Relaxed surfaces of PdPt2Te3 (P63/mmc)

Miller indices refer to the conventional cell with roughly a = 4.2 Å, c = 17.1 Å. A slab's termination, or an adsorbate's site, needn't be the most stable one. Unless it was free, the lattice is the bulk crystal's, which may come from another functional.

A (10-10) slab (6 Pd, 12 Pt and 18 Te atoms), relaxed in r2SCAN+rVV10:
36
Lattice="4.1906 0 0 0 17.0042 0 0 0 23.9578" pbc="T T F"
Te 0 4.251 7.204
Te 0 10.036 7.209
Te 0 15.471 7.209
Pt 2.095 2.839 8.412
Pt 2.095 5.663 8.412
Pd 2.095 8.521 8.384
Pt 2.095 11.346 8.378
Pt 2.095 14.16 8.378
Pd 2.095 16.985 8.384
Te 0 1.463 9.443
Te 0 7.04 9.443
Te 0 12.753 9.471
Te 2.095 9.95 10.839
Te 2.095 15.556 10.839
Te 2.095 4.251 10.851
Pd 0 0 11.979
Pt 0 2.823 11.966
Pt 0 5.679 11.966
Pd 0 8.502 11.979
Pt 0 11.325 11.992
Pt 0 14.181 11.992
Te 2.095 1.448 13.119
Te 2.095 7.054 13.119
Te 2.095 12.753 13.107
Te 0 4.251 14.486
Te 0 9.965 14.515
Te 0 15.542 14.515
Pt 2.095 11.342 15.546
Pt 2.095 14.165 15.546
Pd 2.095 0.019 15.574
Pt 2.095 2.844 15.579
Pt 2.095 5.658 15.579
Pd 2.095 8.483 15.574
Te 0 1.533 16.748
Te 0 6.969 16.748
Te 0 12.753 16.753

A (10-13) slab (16 Pd, 32 Pt and 48 Te atoms), relaxed in r2SCAN+rVV10 with the first 42 atoms held:
96
Lattice="8.3813 0 0 2.0953 20.1911 0 0 0 26.5055" pbc="T T F"
Te 4.191 15.696 11.444
Te 8.381 15.696 11.444
Te 4.191 2.275 11.47
Te 8.381 2.275 11.47
Te 2.095 9.046 11.496
Te 6.286 9.046 11.496
Pt 2.095 0.422 11.719
Pt 6.286 0.422 11.719
Pd 4.191 7.16 11.725
Pd 8.381 7.16 11.725
Pt 2.095 13.899 11.73
Pt 6.286 13.899 11.73
Te 2.095 5.274 11.954
Te 6.286 5.274 11.954
Te 4.191 12.045 11.979
Te 8.381 12.045 11.979
Te 2.095 18.815 12.005
Te 6.286 18.815 12.005
Pt 4.191 9.539 13.247
Pt 8.381 9.539 13.247
Pt 2.095 2.825 13.258
Pt 6.286 2.825 13.258
Pd 2.095 16.277 13.253
Pd 6.286 16.277 13.253
Te 2.095 0.318 14.526
Te 6.286 0.318 14.526
Te 2.095 13.739 14.5
Te 6.286 13.739 14.5
Te 4.191 7.089 14.552
Te 8.381 7.089 14.552
Pd 2.095 5.203 14.781
Pd 6.286 5.203 14.781
Pt 4.191 11.942 14.786
Pt 8.381 11.942 14.786
Pt 2.095 18.656 14.776
Pt 6.286 18.656 14.776
Te 4.191 3.317 15.01
Te 8.381 3.317 15.01
Te 2.095 10.088 15.036
Te 6.286 10.088 15.036
Te 4.191 16.858 15.061
Te 8.381 16.858 15.061
Te 2.054 3.442 7.565
Te 6.328 3.455 7.58
Te 2.097 16.945 7.819
Te 6.288 17.104 8.025
Te 4.193 10.756 8.409
Te 8.379 10.758 8.41
Pt 8.382 2.072 8.626
Pt 4.19 2.225 8.638
Pt 2.088 5.677 8.733
Pt 6.292 5.705 8.724
Pd 2.094 8.924 8.748
Pt 4.172 15.514 8.72
Pt 8.404 15.513 8.72
Pd 6.286 8.912 8.76
Te 4.183 7.218 8.909
Te 8.388 7.224 8.901
Te 2.097 13.854 8.896
Te 6.287 13.888 8.934
Te 2.178 0.481 9.03
Te 6.203 0.48 9.029
Pd 2.096 19.071 9.252
Pd 4.699 18.124 9.987
Pd 7.876 18.124 9.989
Pt 2.097 11.432 10.17
Pt 6.284 11.441 10.163
Pt 4.194 4.747 10.31
Pt 8.377 4.74 10.33
Pt 2.092 7.617 16.196
Pt 6.291 7.623 16.176
Pt 4.189 0.931 16.335
Pt 8.383 0.923 16.343
Pd 3.683 14.43 16.518
Pd 8.886 14.43 16.516
Pd 6.285 13.484 17.254
Te 4.108 11.882 17.476
Te 8.464 11.883 17.476
Te 2.103 5.145 17.596
Te 6.279 5.14 17.604
Te 2.094 18.667 17.572
Te 6.284 18.7 17.609
Pd 8.381 3.451 17.745
Pd 4.192 3.439 17.758
Pt 4.198 6.686 17.773
Pt 8.375 6.658 17.781
Pt 4.21 17.041 17.785
Pt 8.359 17.042 17.786
Pt 2.096 10.138 17.867
Pt 6.285 10.291 17.879
Te 2.093 1.608 18.097
Te 6.288 1.605 18.095
Te 2.093 15.451 18.481
Te 6.284 15.609 18.686
Te 4.232 8.922 18.941
Te 8.339 8.908 18.925

A (10-12) slab (8 Pd, 16 Pt and 24 Te atoms), relaxed in r2SCAN+rVV10 with the first 18 atoms held:
48
Lattice="4.1906 0 0 0 18.4885 0 0 0 27.6688" pbc="T T F"
Te 0 5.367 11.628
Te 2.095 8.405 11.609
Pd 2.095 3.545 12.165
Pd 0 12.789 12.165
Te 0 1.723 12.703
Te 2.095 17.174 12.722
Pt 2.095 6.143 13.274
Pt 0 15.387 13.274
Te 0 10.492 13.816
Te 2.095 13.662 13.853
Pt 2.095 8.767 14.395
Pt 0 18.011 14.395
Te 0 6.98 14.947
Te 2.095 3.942 14.966
Pd 0 2.12 15.503
Pd 2.095 11.365 15.503
Te 2.095 0.298 16.041
Te 0 15.749 16.06
Te 0 13.158 7.333
Pt 2.095 11.525 8.005
Te 0 9.864 8.249
Te 2.095 3.143 8.377
Te 2.095 6.625 8.364
Te 0 18.172 8.766
Pd 0 4.843 8.973
Pd 2.095 14.2 9.034
Pt 0 2.091 9.654
Pt 0 7.558 9.933
Pt 2.095 16.922 9.862
Te 0 15.256 10.504
Te 2.095 11.961 10.636
Pt 0 10.231 10.965
Pt 2.095 1.016 11.163
Pt 0 4.649 16.505
Pt 2.095 13.923 16.703
Te 0 12.193 17.033
Te 2.095 8.898 17.165
Pt 2.095 16.596 17.736
Pt 0 7.232 17.807
Pt 2.095 3.575 18.015
Pd 0 9.954 18.635
Pd 2.095 0.823 18.695
Te 2.095 5.982 18.903
Te 0 2.522 19.292
Te 0 17.53 19.305
Te 2.095 14.29 19.42
Pt 0 12.629 19.664
Te 2.095 10.996 20.336

A (10-16) slab (10 Pd, 20 Pt and 30 Te atoms), relaxed in r2SCAN+rVV10 with the first 16 atoms held:
60
Lattice="4.1906 0 0 0 27.6279 0 0 0 24.0344" pbc="T T F"
Te 0 4.227 10.193
Te 0 22.617 10.156
Te 2.095 6.896 11.645
Te 2.095 25.285 11.607
Te 2.095 16.134 11.683
Pt 2.095 4.111 12.01
Pt 0 8.727 12.025
Pd 2.095 13.326 12.017
Pt 0 17.925 12.01
Pt 2.095 22.541 12.025
Pd 0 27.14 12.017
Te 2.095 1.367 12.427
Te 2.095 10.518 12.352
Te 2.095 19.756 12.39
Te 0 22.425 13.841
Te 0 4.035 13.879
Te 2.095 2.708 6.498
Te 2.095 25.465 7.062
Te 2.095 12.231 7.156
Te 2.095 15.579 7.175
Te 2.095 22.137 7.34
Pt 0 13.918 7.493
Pt 0 23.883 7.593
Pt 2.095 0.363 7.689
Pd 0 2.711 8.038
Te 2.095 7.015 7.991
Pt 2.095 9.582 7.973
Pd 2.095 17.605 8.745
Te 0 0.281 9.291
Te 0 9.708 9.491
Te 0 19.005 9.495
Pt 0 6.939 9.702
Pt 2.095 20.783 9.703
Pt 2.095 11.702 9.797
Pd 0 16.064 9.832
Pd 2.095 2.193 9.876
Pt 0 25.292 9.959
Te 0 13.421 10.18
Te 0 13.231 13.855
Pt 0 1.36 14.076
Pd 0 10.588 14.202
Pt 2.095 14.949 14.237
Pd 2.095 24.459 14.159
Pt 2.095 5.869 14.331
Pt 0 19.713 14.333
Te 0 7.647 14.539
Te 0 16.944 14.544
Te 0 26.371 14.744
Pd 2.095 9.047 15.29
Te 2.095 19.637 16.044
Pd 0 23.941 15.997
Pt 2.095 17.07 16.061
Pt 2.095 26.289 16.345
Pt 0 2.769 16.441
Pt 0 12.734 16.542
Te 2.095 4.515 16.695
Te 2.095 11.072 16.859
Te 2.095 14.421 16.878
Te 2.095 1.187 16.973
Te 2.095 23.944 17.537

A (10-11) slab (6 Pd, 12 Pt and 18 Te atoms), relaxed in r2SCAN+rVV10 with the first 15 atoms held:
36
Lattice="4.1906 0 0 2.0953 17.3871 0 0 0 25.5193" pbc="T T F"
Te 2.095 13.935 10.689
Pt 4.191 9.562 10.993
Te 2.095 5.115 11.281
Pt 4.191 12.353 11.589
Te 4.191 2.137 11.882
Pd 4.191 15.115 12.178
Te 2.095 10.705 12.474
Pt 2.095 0.489 12.768
Te 4.191 7.727 13.075
Pt 2.095 3.28 13.363
Te 2.095 16.295 13.667
Pd 2.095 6.042 13.953
Te 4.191 13.177 14.239
Pt 2.095 8.804 14.542
Te 4.191 4.357 14.83
Te 4.191 14.551 7.23
Pt 2.095 13.061 8.201
Te 2.095 2.912 8.387
Pd 2.095 15.884 8.685
Te 4.191 11.509 8.855
Pt 4.191 1.272 9.27
Te 2.095 8.375 9.58
Pt 4.191 4.019 9.883
Te 4.191 17.079 10.019
Pd 4.191 6.75 10.441
Pt 2.095 11.712 15.228
Te 2.095 1.362 15.531
Pd 2.095 14.446 15.756
Pt 4.191 8.374 16.3
Pt 2.095 17.143 16.357
Te 2.095 6.833 16.617
Te 4.191 10.874 16.67
Pt 4.191 2.468 16.925
Te 4.191 15.633 17.219
Pd 4.191 5.245 17.435
Te 2.095 3.507 18.328

A (20-21) slab (12 Pd, 24 Pt and 36 Te atoms), relaxed in r2SCAN+rVV10 with the first 29 atoms held:
72
Lattice="4.1906 0 0 2.0953 34.2014 0 0 0 26.6097" pbc="T T F"
Pt 4.191 2.038 11.194
Te 2.095 14.81 11.34
Pt 4.191 4.876 11.496
Te 4.191 29.076 11.646
Pd 4.191 7.684 11.796
Te 2.095 20.493 11.947
Pt 4.191 10.492 12.096
Te 2.095 0.558 12.252
Pt 4.191 13.33 12.399
Te 2.095 26.177 12.553
Pd 4.191 16.138 12.698
Te 2.095 6.099 12.844
Pt 4.191 18.946 12.998
Te 2.095 31.718 13.144
Pt 4.191 21.784 13.301
Te 2.095 11.783 13.45
Pd 4.191 24.592 13.601
Te 4.191 3.2 13.751
Pt 4.191 27.4 13.9
Te 2.095 17.466 14.057
Pt 4.191 30.238 14.203
Te 4.191 8.884 14.357
Pd 4.191 33.046 14.503
Te 2.095 23.007 14.648
Pt 2.095 1.653 14.802
Te 4.191 14.425 14.949
Pt 2.095 4.49 15.105
Te 2.095 28.691 15.255
Pd 2.095 7.299 15.405
Te 4.191 9.778 7.231
Te 4.191 15.207 7.74
Pd 2.095 8.176 8.319
Te 4.191 20.917 8.383
Pt 2.095 10.983 8.519
Pt 2.095 13.773 8.76
Te 4.191 26.673 9.013
Pd 2.095 16.567 9.076
Te 4.191 6.68 9.23
Pt 2.095 19.372 9.429
Te 2.095 2.668 9.64
Te 4.191 31.979 9.59
Pt 2.095 5.191 9.705
Te 4.191 12.246 9.725
Pt 2.095 22.189 9.728
Pd 2.095 25.019 9.997
Te 4.191 17.869 10.33
Pt 2.095 27.828 10.323
Pt 2.095 30.586 10.609
Te 2.095 9.349 10.847
Te 4.191 23.432 10.935
Pd 2.095 33.394 10.93
Pt 2.095 10.122 15.616
Te 4.191 0.083 15.711
Te 4.191 20.085 15.657
Pt 2.095 12.951 15.924
Pd 2.095 15.749 16.256
Te 4.191 25.748 16.273
Te 4.191 5.806 16.409
Pt 2.095 18.557 16.616
Pt 2.095 21.345 16.917
Te 4.191 31.245 16.868
Te 4.191 11.427 16.974
Pd 2.095 24.152 17.196
Te 2.095 2.725 17.392
Pt 2.095 26.961 17.494
Te 4.191 17.105 17.603
Pt 2.095 29.758 17.79
Pd 2.095 32.593 17.988
Pt 4.191 1.225 18.134
Te 4.191 22.514 18.215
Te 4.191 28.216 18.854
Te 4.191 34.07 19.276

A (20-23) slab (12 Pd, 24 Pt and 36 Te atoms), relaxed in r2SCAN+rVV10 with the first 27 atoms held:
72
Lattice="4.1906 0 0 2.0953 35.7086 0 0 0 26.2449" pbc="T T F"
Pd 2.095 6.991 11.457
Pt 4.191 18.884 11.455
Pt 2.095 30.806 11.46
Te 4.191 5.227 12.163
Te 2.095 17.221 12.192
Te 4.191 29.078 12.178
Pt 2.095 9.68 12.319
Pt 4.191 21.602 12.325
Pd 2.095 33.496 12.322
Te 2.095 2.204 12.466
Te 4.191 14.062 12.451
Te 2.095 26.056 12.48
Pt 4.191 0.477 13.183
Pt 2.095 12.398 13.189
Pd 4.191 24.292 13.186
Te 4.191 10.67 13.906
Te 2.095 22.528 13.891
Te 4.191 34.522 13.92
Pd 2.095 15.088 14.05
Pt 4.191 26.982 14.047
Pt 4.191 3.194 14.053
Te 2.095 7.648 14.208
Te 4.191 19.505 14.194
Te 2.095 31.363 14.179
Pd 4.191 5.884 14.914
Pt 2.095 17.778 14.911
Pt 4.191 29.699 14.917
Te 2.095 9.983 7.421
Te 2.095 33.395 7.484
Te 4.191 2.567 8.223
Pd 4.191 8.194 8.181
Pt 4.191 31.85 8.308
Te 2.095 6.514 8.728
Te 2.095 30.226 8.687
Pt 4.191 10.902 8.911
Pt 4.191 4.966 9.045
Te 2.095 15.157 8.985
Te 4.191 27.054 9.045
Pd 4.191 34.563 9.119
Pt 2.095 1.614 9.601
Pt 4.191 13.569 9.687
Pd 2.095 25.34 9.783
Te 2.095 19.787 10.045
Te 2.095 11.886 10.362
Te 4.191 0.074 10.484
Te 4.191 23.773 10.468
Pd 4.191 16.198 10.609
Pt 2.095 22.242 10.587
Pt 2.095 28.095 10.588
Pt 2.095 4.304 10.73
Te 4.191 8.822 10.868
Te 4.191 32.51 10.903
Te 4.191 16.053 15.487
Te 2.095 4.227 15.601
Pt 4.191 8.562 15.704
Pd 4.191 32.419 15.667
Pt 2.095 20.489 15.784
Pt 2.095 26.333 15.801
Te 4.191 24.81 15.893
Te 4.191 1.044 15.973
Te 2.095 12.852 15.997
Te 2.095 28.792 16.329
Pt 4.191 35.153 16.493
Pt 4.191 11.214 16.605
Pd 2.095 23.248 16.589
Te 2.095 9.491 17.321
Te 4.191 21.522 17.32
Te 2.095 33.607 17.313
Pd 4.191 13.934 17.383
Te 2.095 18.301 17.672
Pt 4.191 16.679 18.091
Te 2.095 15.116 18.934

A (11-20) slab (10 Pd, 20 Pt and 30 Te atoms), relaxed in r2SCAN+rVV10:
60
Lattice="7.2584 0 0 0 17.0042 0 0 0 22.6613" pbc="T T F"
Te 2.067 1.654 6.992
Te 2.067 6.848 6.992
Te 5.192 10.156 6.992
Te 5.192 15.35 6.992
Te 4.779 4.251 7.177
Te 2.479 12.753 7.177
Pd 0 0 7.478
Pt 7.021 2.847 7.499
Pt 7.021 5.655 7.499
Pd 0 8.502 7.478
Pt 0.238 11.349 7.499
Pt 0.238 14.157 7.499
Pd 3.629 0 8.376
Pd 3.629 8.502 8.376
Pt 3.46 2.769 9.164
Pt 3.46 5.734 9.164
Pt 3.798 11.271 9.164
Pt 3.798 14.236 9.164
Te 5.8 1.376 9.293
Te 1.145 4.251 9.309
Te 5.8 7.126 9.293
Te 1.458 9.878 9.293
Te 6.114 12.753 9.309
Te 1.458 15.628 9.293
Pd 0 0 11.331
Te 2.325 1.563 11.331
Pt 7.147 2.804 11.331
Te 4.767 4.251 11.331
Pt 7.147 5.698 11.331
Te 2.325 6.939 11.331
Pd 0 8.502 11.331
Te 4.933 10.065 11.331
Pt 0.112 11.306 11.331
Te 2.491 12.753 11.331
Pt 0.112 14.2 11.331
Te 4.933 15.442 11.331
Te 5.8 1.376 13.368
Te 1.145 4.251 13.352
Te 5.8 7.126 13.368
Te 1.458 9.878 13.368
Te 6.114 12.753 13.352
Te 1.458 15.628 13.368
Pt 3.46 2.769 13.498
Pt 3.46 5.734 13.498
Pt 3.798 11.271 13.498
Pt 3.798 14.236 13.498
Pd 3.629 0 14.285
Pd 3.629 8.502 14.285
Pd 0 0 15.183
Pt 7.021 2.847 15.162
Pt 7.021 5.655 15.162
Pd 0 8.502 15.183
Pt 0.238 11.349 15.162
Pt 0.238 14.157 15.162
Te 4.779 4.251 15.484
Te 2.479 12.753 15.484
Te 2.067 1.654 15.669
Te 2.067 6.848 15.669
Te 5.192 10.156 15.669
Te 5.192 15.35 15.669

A (1 1 -2 12) slab (18 Pd, 36 Pt and 54 Te atoms), relaxed in r2SCAN+rVV10 with the first 36 atoms held:
108
Lattice="7.2584 0 0 0 30.3538 0 0 0 23.7494" pbc="T T F"
Pd 0 1.292 10.701
Te 1.21 3.848 10.74
Pt 0 6.345 10.693
Te 6.049 8.88 10.701
Pt 0 11.415 10.709
Te 1.21 13.912 10.661
Pd 0 16.468 10.701
Te 6.049 19.025 10.74
Pt 0 21.522 10.693
Te 1.21 24.057 10.701
Pt 0 26.592 10.709
Te 6.049 29.089 10.661
Te 4.839 12.177 11.835
Te 2.419 27.353 11.835
Te 4.839 2.112 11.914
Pt 3.629 4.609 11.867
Te 2.419 7.144 11.875
Pt 3.629 9.679 11.883
Pd 3.629 14.733 11.875
Te 2.419 17.289 11.914
Pt 3.629 19.786 11.867
Te 4.839 22.321 11.875
Pt 3.629 24.856 11.883
Pd 3.629 29.91 11.875
Pt 0 2.874 13.04
Te 6.049 5.409 13.049
Te 1.21 10.441 13.009
Pd 0 12.997 13.049
Pt 0 18.051 13.04
Te 1.21 20.586 13.049
Te 6.049 25.618 13.009
Pd 0 28.174 13.049
Te 1.21 0.376 13.088
Pt 0 7.944 13.057
Te 6.049 15.553 13.088
Pt 0 23.12 13.057
Te 6.147 1.372 6.881
Te 1.111 16.549 6.881
Te 2.484 3.215 6.976
Te 4.775 18.392 6.976
Te 2.898 13.572 7.143
Te 4.36 28.749 7.143
Te 4.776 8.846 7.356
Te 2.482 24.023 7.356
Pt 3.645 0.93 7.62
Pt 3.613 16.106 7.62
Pt 0.437 14.195 7.9
Pt 6.821 29.372 7.9
Te 0.483 6.606 8.069
Pt 0.063 9.186 8.109
Pt 4.101 11.265 8.079
Te 6.636 11.764 8.083
Te 6.776 21.783 8.069
Pt 7.195 24.363 8.109
Pt 3.158 26.442 8.079
Te 0.623 26.941 8.083
Pd 2.805 5.46 8.249
Pd 4.453 20.637 8.249
Pd 4.787 3.32 8.316
Pd 2.472 18.497 8.316
Pd 0.298 2.889 8.468
Pd 6.96 18.066 8.468
Te 1.688 0.064 9.031
Te 5.571 15.241 9.031
Te 2.189 10.107 9.371
Te 5.069 25.284 9.371
Pt 3.7 7.788 9.569
Pt 3.737 13.432 9.638
Pt 3.558 22.965 9.569
Pt 3.521 28.609 9.638
Te 4.941 5.41 9.731
Te 2.317 20.587 9.731
Te 4.941 8.879 14.018
Te 2.317 24.056 14.018
Pt 3.737 0.857 14.112
Pt 3.521 16.034 14.112
Pt 3.7 6.501 14.18
Pt 3.558 21.678 14.18
Te 2.189 4.181 14.378
Te 5.069 19.358 14.378
Te 1.688 14.225 14.718
Te 5.571 29.401 14.718
Pd 0.298 11.4 15.282
Pd 6.96 26.576 15.282
Pd 4.787 10.968 15.433
Pd 2.472 26.145 15.433
Pd 2.805 8.829 15.501
Pd 4.453 24.006 15.501
Pt 0.063 5.102 15.641
Pt 7.195 20.279 15.641
Te 6.636 2.525 15.667
Pt 4.101 3.023 15.67
Te 0.483 7.683 15.68
Te 0.623 17.702 15.667
Pt 3.158 18.2 15.67
Te 6.776 22.86 15.68
Pt 0.437 0.094 15.85
Pt 6.821 15.27 15.85
Pt 3.645 13.359 16.129
Pt 3.613 28.536 16.129
Te 4.776 5.443 16.394
Te 2.482 20.62 16.394
Te 2.898 0.717 16.607
Te 4.36 15.894 16.607
Te 2.484 11.074 16.773
Te 4.775 26.251 16.773
Te 6.147 12.917 16.869
Te 1.111 28.094 16.869

A (0001) slab (6 Pd, 12 Pt and 18 Te atoms), relaxed in r2SCAN+rVV10 with the first 15 atoms held:
36
Lattice="7.2584 0 0 3.6292 6.2859 0 0 0 29.8194" pbc="T T F"
Te 4.839 0 12.713
Te 1.21 2.095 12.713
Te 4.839 4.191 12.713
Pd 0 0 14.177
Pd 3.629 2.095 14.177
Pd 7.258 4.191 14.177
Te 2.419 0 15.642
Te 6.049 2.095 15.642
Te 2.419 4.191 15.642
Pt 0 0 17.002
Pt 3.629 2.095 17.002
Pt 7.258 4.191 17.002
Te 4.839 0 18.428
Te 1.21 2.095 18.428
Te 4.839 4.191 18.428
Te 4.839 0 7.233
Te 1.21 2.095 7.233
Te 4.839 4.191 7.233
Pt 0 0 8.461
Pt 3.629 2.095 8.461
Pt 7.258 4.191 8.461
Te 2.419 0 9.895
Te 6.049 2.095 9.895
Te 2.419 4.191 9.895
Pt 0 0 11.363
Pt 3.629 2.095 11.363
Pt 7.258 4.191 11.363
Pt 0 0 19.699
Pt 3.629 2.095 19.699
Pt 7.258 4.191 19.699
Pd 4.839 0 21.262
Pd 1.21 2.095 21.262
Pd 4.839 4.191 21.262
Te 0 0 22.289
Te 3.629 2.095 22.289
Te 7.258 4.191 22.289
